Relaxed surfaces of Lu5Zr3Co16 (P-43m)

Miller indices refer to the conventional cell with roughly a = 7.0 Å. A slab's termination, or an adsorbate's site, needn't be the most stable one. Unless it was free, the lattice is the bulk crystal's, which may come from another functional.

A (100) slab (32 Co, 10 Lu and 6 Zr atoms, net moment 34.8 μB), relaxed in r2SCAN with the first 22 atoms held:
48
Lattice="6.9989 0 0 0 6.9989 0 0 0 29.2379" pbc="T T F"
Co 0.885 0.885 11.98
Co 2.628 2.628 11.991
Co 4.371 4.371 11.991
Co 6.114 6.114 11.98
Lu 5.251 1.748 12.871
Lu 1.748 5.251 12.871
Co 2.639 0.885 13.734
Co 0.885 2.639 13.734
Co 6.114 4.36 13.734
Co 4.36 6.114 13.734
Lu 0 0 14.619
Zr 3.499 3.499 14.619
Co 4.36 0.885 15.504
Co 6.114 2.639 15.504
Co 0.885 4.36 15.504
Co 2.639 6.114 15.504
Lu 1.748 1.748 16.367
Lu 5.251 5.251 16.367
Co 4.371 2.628 17.247
Co 2.628 4.371 17.247
Co 6.114 0.885 17.258
Co 0.885 6.114 17.258
Lu 0 0 7.66
Co 4.469 0.754 8.688
Co 6.245 2.53 8.688
Co 0.754 4.469 8.688
Co 2.53 6.245 8.688
Lu 2.104 2.104 8.997
Lu 4.895 4.895 8.997
Co 6.172 0.827 10.258
Co 4.409 2.59 10.344
Co 2.59 4.409 10.344
Co 0.827 6.172 10.258
Zr 3.499 0 11.052
Zr 0 3.499 11.052
Zr 3.499 0 18.196
Zr 0 3.499 18.196
Co 0.912 0.912 18.912
Co 6.087 6.087 18.912
Co 2.671 2.671 18.96
Co 4.328 4.328 18.96
Lu 5.632 1.367 20.307
Lu 1.367 5.632 20.307
Co 2.742 0.967 20.56
Co 0.967 2.742 20.56
Co 6.032 4.257 20.56
Co 4.257 6.032 20.56
Zr 3.499 3.499 21.284

A (100) slab (32 Co, 10 Lu and 6 Zr atoms, net moment 36.5 μB), relaxed in r2SCAN with the first 18 atoms held:
48
Lattice="6.9989 0 0 0 6.9989 0 0 0 28.3751" pbc="T T F"
Co 2.639 0.885 11.985
Co 0.885 2.639 11.985
Co 6.114 4.36 11.985
Co 4.36 6.114 11.985
Lu 0 0 12.871
Zr 3.499 3.499 12.871
Co 4.36 0.885 13.756
Co 6.114 2.639 13.756
Co 0.885 4.36 13.756
Co 2.639 6.114 13.756
Lu 1.748 1.748 14.619
Lu 5.251 5.251 14.619
Co 6.114 0.885 15.51
Co 4.371 2.628 15.498
Co 2.628 4.371 15.498
Co 0.885 6.114 15.51
Zr 3.499 0 16.37
Zr 0 3.499 16.37
Lu 1.758 1.758 7.504
Lu 5.241 5.241 7.504
Co 6.112 0.887 8.508
Co 4.394 2.605 8.514
Co 2.605 4.394 8.514
Co 0.887 6.112 8.508
Zr 3.499 0 9.436
Zr 0 3.499 9.436
Co 0.901 0.901 10.184
Co 2.613 2.613 10.193
Co 4.386 4.386 10.193
Co 6.098 6.098 10.184
Lu 5.252 1.747 11.156
Lu 1.747 5.252 11.156
Co 0.852 0.852 17.288
Co 2.647 2.647 17.283
Co 4.352 4.352 17.283
Co 6.147 6.147 17.288
Lu 5.282 1.717 18.194
Lu 1.717 5.282 18.194
Co 2.582 0.92 19.065
Co 0.92 2.582 19.065
Co 6.079 4.417 19.065
Co 4.417 6.079 19.065
Zr 3.499 3.499 19.988
Lu 0 0 20.294
Co 4.351 0.951 20.598
Co 6.048 2.648 20.598
Co 0.951 4.351 20.598
Co 2.648 6.048 20.598

A (111) slab (48 Co, 15 Lu and 9 Zr atoms, net moment 55.2 μB), relaxed in r2SCAN with the first 32 atoms held:
72
Lattice="9.898 0 0 4.949 8.5719 0 0 0 27.3661" pbc="T T F"
Lu 2.477 1.43 11.664
Lu 7.421 1.43 11.664
Lu 4.949 5.712 11.664
Lu 9.898 5.715 11.661
Co 0 0 12.164
Co 7.441 4.296 12.172
Co 12.355 4.296 12.172
Co 9.898 8.551 12.172
Lu 4.949 2.857 12.674
Zr 9.898 2.857 12.674
Zr 7.424 7.143 12.674
Zr 12.373 7.143 12.674
Co 1.24 0.716 14.168
Co 3.709 0.695 14.198
Co 6.189 0.695 14.198
Co 8.658 0.716 14.168
Co 2.457 2.864 14.198
Co 7.441 2.864 14.198
Co 3.697 5.012 14.198
Co 6.201 5.012 14.198
Co 8.665 5.003 14.191
Co 11.131 5.003 14.191
Co 4.949 7.14 14.168
Co 9.898 7.138 14.191
Lu 4.949 2.857 15.702
Lu 9.898 2.855 15.705
Lu 7.421 7.145 15.705
Lu 12.375 7.145 15.705
Co 2.492 1.439 16.213
Co 7.406 1.439 16.213
Co 4.949 5.694 16.213
Co 9.898 5.715 16.204
Lu 9.872 0.015 7.532
Lu 2.503 4.269 7.549
Co 4.875 2.9 8.236
Co 9.986 2.779 8.293
Co 12.484 7.106 8.293
Co 7.273 7.23 8.255
Lu 9.695 5.832 8.486
Zr 2.72 1.268 8.632
Zr 7.24 1.534 8.634
Zr 5.211 5.583 8.632
Co 4.95 1.427 10.129
Co 9.907 1.382 10.113
Co 3.704 3.576 10.13
Co 6.188 3.571 10.129
Co 8.625 3.57 10.103
Co 11.177 3.585 10.096
Co 12.382 5.672 10.096
Co 11.119 7.89 10.103
Co 13.655 7.873 10.113
Co 7.415 5.724 10.16
Co 6.168 7.868 10.169
Co 8.648 7.86 10.16
Zr 7.415 4.306 16.736
Zr 9.876 8.569 16.736
Zr 2.48 4.283 16.996
Lu 9.891 0.004 17.073
Co 2.601 0.014 18.157
Co 7.191 0.033 18.161
Co 1.3 2.244 18.202
Co 8.516 2.328 18.161
Co 9.766 4.324 18.174
Co 3.656 6.324 18.202
Co 6.237 6.313 18.157
Co 11.036 6.524 18.174
Co 3.704 2.168 18.255
Co 6.105 2.19 18.301
Co 4.923 4.28 18.255
Co 8.593 6.468 18.339
Lu 4.836 0.117 19.794
Lu 7.265 4.325 19.794

A (210) slab (64 Co, 20 Lu and 12 Zr atoms, net moment 73.6 μB), relaxed in r2SCAN with the first 34 atoms held:
96
Lattice="6.9989 0 0 0 15.6501 0 0 0 27.7629" pbc="T T F"
Co 6.114 1.165 11.94
Co 0.885 5.102 11.933
Co 2.628 8.995 11.923
Co 4.36 12.916 11.91
Lu 1.748 2.348 12.314
Lu 5.251 10.175 12.316
Co 6.114 3.519 12.725
Co 4.371 7.435 12.703
Co 2.639 11.332 12.702
Co 0.885 15.277 12.71
Zr 3.499 4.695 13.098
Lu 0 12.52 13.098
Co 4.371 1.955 13.493
Co 6.114 5.872 13.472
Co 0.885 9.763 13.487
Co 2.639 13.708 13.494
Lu 1.748 7.042 13.883
Lu 5.251 14.866 13.88
Co 2.628 0.395 14.273
Co 0.885 4.288 14.263
Co 6.114 8.225 14.256
Co 4.36 12.124 14.286
Zr 0 1.565 14.663
Zr 3.499 9.39 14.663
Co 4.36 6.656 15.04
Co 2.628 2.735 15.053
Co 6.114 10.555 15.071
Co 0.885 14.492 15.063
Lu 5.251 3.915 15.446
Lu 1.748 11.738 15.444
Co 4.371 1.175 15.833
Co 2.639 5.072 15.832
Co 0.885 9.017 15.84
Co 6.114 12.909 15.855
Lu 5.367 11.44 7.575
Co 1.148 0.964 8.186
Co 6.013 5.28 8.197
Co 4.217 8.869 8.259
Co 2.675 12.715 8.307
Lu 1.279 8.907 8.416
Zr 0.063 14.087 8.513
Zr 3.209 6.243 8.573
Lu 5.031 0.91 8.719
Co 4.359 3.704 8.945
Co 5.989 7.484 8.897
Co 0.78 11.536 8.905
Co 2.699 15.134 8.964
Co 4.481 13.692 9.405
Co 2.692 1.981 9.623
Co 0.809 6.048 9.573
Co 6.031 9.826 9.609
Lu 0.18 3.198 9.724
Zr 3.41 10.849 9.942
Co 0.806 0.383 10.355
Co 2.636 4.347 10.416
Co 4.233 8.17 10.412
Co 6.061 12.152 10.351
Lu 5.279 5.486 10.78
Lu 1.815 13.306 10.822
Co 4.445 2.708 11.139
Co 2.557 6.649 11.125
Co 0.882 10.547 11.141
Co 6.113 14.478 11.067
Zr 0.111 7.934 11.394
Zr 3.63 0.037 11.46
Lu 0.114 6.226 16.315
Zr 3.586 13.999 16.354
Co 0.964 3.534 16.606
Co 4.374 11.345 16.611
Co 2.639 7.457 16.689
Co 6.051 15.272 16.68
Lu 1.73 0.744 17.003
Lu 5.315 8.588 16.955
Co 6.064 1.936 17.378
Co 4.278 5.86 17.41
Co 2.574 9.753 17.396
Co 0.708 13.735 17.378
Zr 6.946 11.023 17.813
Zr 3.621 3.087 17.916
Co 6.125 4.241 18.139
Co 4.292 0.247 18.197
Co 2.566 12.088 18.15
Co 0.975 8.207 18.372
Co 0.908 2.622 18.759
Co 4.299 10.384 18.837
Co 6.157 6.749 18.884
Co 2.54 14.466 18.891
Lu 1.514 5.293 19.103
Zr 3.544 7.791 19.246
Lu 4.872 13.04 19.228
Lu 6.755 0.145 19.465
Co 2.596 1.207 19.492
Co 6.177 9.186 19.469
Co 0.815 13.029 19.501
Co 4.58 5.205 19.557
Lu 1.896 10.471 20.189

A (110) slab (48 Co, 15 Lu and 9 Zr atoms, net moment 54.9 μB), relaxed in r2SCAN with the first 24 atoms held:
72
Lattice="6.9989 0 0 0 9.898 0 0 0 28.8539" pbc="T T F"
Lu 0 0 12.569
Co 2.639 1.252 12.569
Lu 5.251 2.472 12.569
Co 2.628 3.716 12.569
Zr 0 4.949 12.569
Co 2.628 6.182 12.569
Lu 5.251 7.426 12.569
Co 2.639 8.646 12.569
Co 4.36 0 13.821
Co 0.885 2.492 13.809
Co 4.371 4.949 13.802
Co 0.885 7.406 13.809
Lu 1.748 0 15.041
Zr 3.499 2.475 15.044
Co 6.114 3.709 15.026
Lu 1.748 4.949 15.046
Co 6.114 6.189 15.026
Zr 3.499 7.424 15.044
Co 6.114 1.24 15.061
Co 6.114 8.658 15.061
Co 4.371 0 16.285
Co 0.885 2.457 16.278
Co 4.36 4.949 16.266
Co 0.885 7.441 16.278
Lu 5.016 2.399 7.316
Lu 5.016 7.499 7.316
Lu 0.198 4.949 7.415
Zr 0.158 0 7.643
Co 2.655 3.684 7.93
Co 2.655 6.214 7.93
Co 2.574 1.24 7.951
Co 2.574 8.658 7.951
Co 4.409 0 8.733
Co 0.751 2.467 8.743
Co 4.474 4.949 8.701
Co 0.751 7.431 8.743
Co 6.082 1.237 9.978
Co 6.11 3.712 9.975
Co 6.11 6.186 9.975
Co 6.082 8.661 9.978
Zr 3.567 2.487 10.096
Lu 1.724 4.949 10.115
Zr 3.567 7.411 10.096
Lu 1.744 0 10.187
Co 4.399 0 11.324
Co 0.849 2.508 11.33
Co 4.413 4.949 11.334
Co 0.849 7.39 11.33
Zr 0.086 0 17.546
Lu 5.247 2.461 17.486
Lu 0.034 4.949 17.511
Lu 5.247 7.437 17.486
Co 2.606 1.245 17.568
Co 2.632 3.691 17.565
Co 2.632 6.207 17.565
Co 2.606 8.653 17.568
Co 4.279 0 18.748
Co 0.944 2.453 18.783
Co 4.263 4.949 18.751
Co 0.944 7.445 18.783
Co 6.066 1.215 19.889
Co 6.069 3.684 19.907
Co 6.069 6.214 19.907
Co 6.066 8.683 19.889
Zr 3.565 2.405 20.028
Zr 3.565 7.493 20.028
Lu 1.658 4.949 20.223
Lu 1.54 0 20.379
Co 4.52 4.949 21.019
Co 4.401 0 21.051
Co 0.64 2.502 21.053
Co 0.64 7.396 21.053

A (211) slab (64 Co, 20 Lu and 12 Zr atoms, net moment 73.3 μB), relaxed in r2SCAN with the first 36 atoms held:
96
Lattice="9.898 0 0 0 12.1225 0 0 0 25.9877" pbc="T T F"
Co 1.24 5.535 11.214
Co 8.658 5.535 11.214
Co 3.709 5.565 11.193
Co 6.189 5.565 11.193
Zr 2.475 0 11.927
Zr 7.424 0 11.927
Co 0 1.517 11.922
Co 4.949 1.495 11.923
Lu 2.477 3.032 11.928
Lu 7.421 3.032 11.928
Co 2.492 7.58 11.937
Co 7.406 7.58 11.937
Co 3.716 9.599 12.643
Co 6.182 9.599 12.643
Co 1.252 9.606 12.653
Co 8.646 9.606 12.653
Co 0 11.621 13.335
Zr 0 4.041 13.355
Lu 4.949 4.041 13.355
Co 2.457 5.565 13.362
Co 7.441 5.565 13.362
Lu 0 7.072 13.353
Lu 4.949 7.069 13.355
Co 4.949 11.612 13.355
Co 1.24 1.524 14.051
Co 3.709 1.495 14.071
Co 6.189 1.495 14.071
Co 8.658 1.524 14.051
Co 2.457 3.539 14.794
Co 7.441 3.539 14.794
Zr 2.475 8.082 14.784
Zr 7.424 8.082 14.784
Co 0 9.576 14.78
Co 4.949 9.599 14.779
Lu 2.472 11.113 14.785
Lu 7.426 11.113 14.785
Lu 0 3.503 7.285
Lu 4.949 3.479 7.404
Lu 4.949 0.131 7.537
Zr 0 0.267 7.769
Co 2.446 1.954 7.777
Co 7.452 1.954 7.777
Co 0 7.647 7.866
Co 4.949 7.715 7.99
Co 1.182 9.774 8.499
Co 3.733 9.781 8.528
Co 6.165 9.781 8.528
Co 8.716 9.774 8.499
Lu 2.48 7.177 8.687
Lu 7.418 7.177 8.687
Co 0 5.576 9.009
Co 2.462 11.755 9.033
Co 7.436 11.755 9.033
Zr 2.445 4.133 9.137
Zr 7.453 4.133 9.137
Co 4.949 5.604 9.057
Co 1.211 1.595 9.735
Co 3.734 1.601 9.707
Co 6.164 1.601 9.707
Co 8.687 1.595 9.735
Co 4.949 3.593 10.423
Co 0 3.604 10.456
Lu 0 8.008 10.487
Zr 4.949 8.033 10.5
Co 2.495 9.582 10.532
Co 7.403 9.582 10.532
Lu 0 11.104 10.535
Lu 4.949 11.156 10.492
Co 1.284 5.585 15.541
Co 8.614 5.585 15.541
Co 3.662 5.587 15.553
Co 6.236 5.587 15.553
Co 2.508 1.556 16.195
Co 7.39 1.556 16.195
Lu 0 3.02 16.176
Lu 4.949 2.971 16.21
Co 0 7.609 16.299
Co 4.949 7.619 16.275
Zr 4.949 11.949 16.376
Lu 0 12.044 16.537
Co 1.308 9.53 16.792
Co 8.59 9.53 16.792
Co 3.725 9.546 16.926
Co 6.173 9.546 16.926
Co 4.949 5.64 17.545
Co 0 5.651 17.522
Co 2.607 11.53 17.508
Co 7.291 11.53 17.508
Zr 2.468 4.177 17.559
Zr 7.431 4.177 17.559
Lu 2.459 7.345 17.942
Lu 7.439 7.345 17.942
Co 3.692 1.392 18.175
Co 6.206 1.392 18.175
Co 1.279 1.74 18.199
Co 8.619 1.74 18.199
